Relaxed structures: Pnnm PtO2(100) on Amm2 BaTiO3(010)

3 cells of PtO2(100) on 2 of BaTiO3(010), with [01-1] along [001]; the film is strained by +3.5% and +1.9% in the plane and −3.2% along its normal. The learned potential PET-MAD placed the film on the substrate, for up to three pairs of terminations. DFT then relaxed up to 6 Å on each side of the interface, with the rest of the substrate held and the rest of the film rigid, and the same atoms of each slab alone.

The interface (14 Ba, 102 O, 30 Pt and 14 Ti atoms), relaxed in r2SCAN+rVV10:
160
Lattice="0 5.6833 0 -7.9432 0 0 0 0 56" pbc="T T F"
O -5.959 1.417 7.253
O -1.988 1.417 7.253
Ba -7.94 0.006 8.313
Ba -3.968 0.006 8.313
O -3.977 3.015 8.411
O -0.005 3.015 8.411
Ti -5.948 2.628 8.496
Ti -1.976 2.628 8.496
O -5.961 4.432 9.797
O -1.989 4.432 9.797
O -5.957 1.513 9.916
O -1.985 1.513 9.916
O -3.975 0.065 11.246
O -0.003 0.065 11.246
Ti -5.951 5.599 11.242
Ti -1.98 5.599 11.242
Ba -7.94 2.854 11.296
Ba -3.969 2.854 11.296
O -5.957 1.513 12.706
O -1.986 1.513 12.706
O -5.957 4.354 12.66
O -1.986 4.354 12.66
Ba -3.972 0.007 14.1
Ba 0 0.007 14.1
Ti -5.957 2.783 14.1
Ti -1.986 2.783 14.1
O -3.972 2.919 14.1
O 0 2.919 14.1
O -5.957 1.513 15.494
O -1.986 1.513 15.494
O -5.957 4.354 15.54
O -1.986 4.354 15.54
O -3.972 0.078 16.934
O 0 0.078 16.934
Ba -3.972 2.849 16.934
Ba 0 2.849 16.934
Ti -5.957 5.625 16.934
Ti -1.986 5.625 16.934
O -5.957 4.354 18.328
O -1.986 4.354 18.328
O -5.957 1.513 18.374
O -1.986 1.513 18.374
Ba -3.972 0.007 19.768
Ba 0 0.007 19.768
Ti -5.957 2.783 19.768
Ti -1.986 2.783 19.768
O -3.972 2.919 19.768
O 0 2.919 19.768
O -1.989 1.524 21.137
O -5.968 1.511 21.179
O -5.967 4.348 21.216
O -1.991 4.357 21.23
O -4.033 0.079 22.582
O -0.005 0.068 22.626
Ba -0.021 2.848 22.577
Ba -3.924 2.86 22.596
Ti -5.911 5.621 22.565
Ti -1.929 5.622 22.666
O -2.041 1.51 23.973
O -5.943 4.341 24.029
O -2.056 4.416 24.043
O -5.926 1.475 24.121
O -0.135 3.01 25.171
Ti -5.875 2.837 25.332
Ba -3.984 0.022 25.421
Ba -7.823 0.026 25.499
Ti -1.878 2.663 25.484
O -3.986 2.979 25.518
O -1.892 0.972 26.466
O -6.483 2.099 26.868
O -6.468 4.775 27.394
O -1.441 3.163 27.488
O -4.161 1.217 27.774
Pt -7.401 3.189 28.26
Pt -2.254 1.454 28.35
Pt -4.821 5.132 28.49
O -0.248 1.434 28.887
O -5.485 3.309 28.984
O -2.862 5.25 28.967
O -0.231 4.306 29.798
O -5.531 0.521 29.965
O -2.845 2.364 30.025
Pt -7.479 0.43 30.479
Pt -2.139 4.21 30.513
Pt -4.806 2.315 30.55
O -1.448 0.339 31.106
O -6.775 2.252 31.096
O -4.086 4.133 31.137
O -4.104 1.291 32.117
O -1.444 3.184 32.086
O -6.758 5.075 32.065
Pt -2.155 1.364 32.684
Pt -7.458 3.261 32.679
Pt -4.81 5.156 32.687
O -0.217 1.442 33.273
O -5.513 3.336 33.273
O -2.865 5.231 33.273
O -5.51 0.49 34.254
O -2.862 2.385 34.254
O -0.214 4.279 34.254
Pt -7.456 0.42 34.851
Pt -4.808 2.314 34.851
Pt -2.16 4.209 34.851
O -1.46 0.35 35.447
O -6.755 2.244 35.447
O -4.108 4.138 35.447
O -4.109 1.298 36.434
O -1.462 3.192 36.434
O -6.757 5.087 36.434
Pt -2.162 1.368 37.028
Pt -7.457 3.263 37.028
Pt -4.81 5.157 37.028
O -0.217 1.442 37.63
O -5.513 3.336 37.63
O -2.865 5.231 37.63
O -5.51 0.49 38.611
O -2.862 2.385 38.611
O -0.214 4.279 38.611
Pt -7.456 0.42 39.208
Pt -4.808 2.314 39.208
Pt -2.16 4.209 39.208
O -1.46 0.35 39.804
O -6.755 2.244 39.804
O -4.108 4.138 39.804
O -4.109 1.298 40.792
O -1.462 3.192 40.792
O -6.757 5.087 40.792
Pt -2.162 1.368 41.385
Pt -7.457 3.263 41.385
Pt -4.81 5.157 41.385
O -0.217 1.442 41.988
O -5.513 3.336 41.988
O -2.865 5.231 41.988
O -5.51 0.49 42.969
O -2.862 2.385 42.969
O -0.214 4.279 42.969
Pt -7.456 0.42 43.566
Pt -4.808 2.314 43.566
Pt -2.16 4.209 43.566
O -1.448 0.335 44.186
O -6.744 2.229 44.186
O -4.096 4.124 44.186
O -4.106 1.292 45.13
O -1.459 3.187 45.13
O -6.754 5.081 45.13
Pt -2.166 1.368 45.749
Pt -7.462 3.263 45.749
Pt -4.814 5.157 45.749
O -0.228 1.451 46.387
O -5.524 3.346 46.387
O -2.876 5.24 46.387
O -5.507 0.463 47.317
O -2.859 2.357 47.317
O -0.212 4.252 47.317
Pt -7.462 0.401 47.902
Pt -4.814 2.296 47.902
Pt -2.167 4.19 47.902
O -1.319 0.125 48.71
O -6.614 2.019 48.71
O -3.966 3.913 48.71

The strained slab of Pnnm PtO2(100) alone (60 O and 30 Pt atoms), relaxed in r2SCAN+rVV10:
90
Lattice="0 5.6833 0 -7.9432 0 0 0 0 34.56" pbc="T T F"
O -3.968 1.007 6.67
O -1.321 2.901 6.67
O -6.616 4.796 6.67
Pt -2.193 1.314 7.526
Pt -7.488 3.209 7.527
Pt -4.841 5.104 7.526
O -0.239 1.39 8.109
O -5.534 3.284 8.109
O -2.887 5.179 8.11
O -5.546 0.481 9.054
O -2.898 2.375 9.053
O -0.251 4.27 9.054
Pt -7.484 0.395 9.676
Pt -4.836 2.289 9.676
Pt -2.188 4.184 9.676
O -1.475 0.307 10.284
O -6.77 2.202 10.284
O -4.122 4.096 10.284
O -4.124 1.258 11.247
O -1.476 3.153 11.247
O -6.771 5.047 11.247
Pt -2.184 1.339 11.846
Pt -7.48 3.233 11.846
Pt -4.832 5.128 11.846
O -0.242 1.414 12.435
O -5.537 3.309 12.435
O -2.889 5.203 12.435
O -5.534 0.463 13.416
O -2.886 2.357 13.416
O -0.239 4.252 13.416
Pt -7.48 0.392 14.013
Pt -4.832 2.287 14.013
Pt -2.185 4.181 14.013
O -1.485 0.322 14.61
O -6.78 2.216 14.61
O -4.132 4.111 14.61
O -4.134 1.27 15.597
O -1.486 3.165 15.597
O -6.782 5.059 15.597
Pt -2.187 1.34 16.191
Pt -7.482 3.235 16.191
Pt -4.834 5.129 16.191
O -0.242 1.414 16.793
O -5.537 3.309 16.793
O -2.889 5.203 16.793
O -5.534 0.463 17.774
O -2.886 2.357 17.774
O -0.239 4.252 17.774
Pt -7.48 0.392 18.371
Pt -4.832 2.287 18.371
Pt -2.185 4.181 18.371
O -1.485 0.322 18.967
O -6.78 2.216 18.967
O -4.132 4.111 18.967
O -4.134 1.27 19.954
O -1.486 3.165 19.954
O -6.782 5.059 19.954
Pt -2.187 1.34 20.548
Pt -7.482 3.235 20.548
Pt -4.834 5.129 20.548
O -0.242 1.414 21.151
O -5.537 3.309 21.151
O -2.889 5.203 21.151
O -5.534 0.463 22.131
O -2.886 2.357 22.131
O -0.239 4.252 22.131
Pt -7.48 0.392 22.728
Pt -4.832 2.287 22.728
Pt -2.185 4.181 22.728
O -1.473 0.307 23.349
O -6.768 2.201 23.349
O -4.121 4.096 23.349
O -4.131 1.264 24.293
O -1.483 3.159 24.293
O -6.779 5.053 24.293
Pt -2.191 1.341 24.911
Pt -7.486 3.235 24.911
Pt -4.839 5.129 24.911
O -0.253 1.423 25.549
O -5.548 3.318 25.549
O -2.9 5.212 25.549
O -5.532 0.435 26.479
O -2.884 2.329 26.479
O -0.236 4.224 26.479
Pt -7.487 0.373 27.065
Pt -4.839 2.268 27.065
Pt -2.191 4.162 27.065
O -1.343 0.097 27.873
O -6.639 1.991 27.873
O -3.991 3.886 27.873
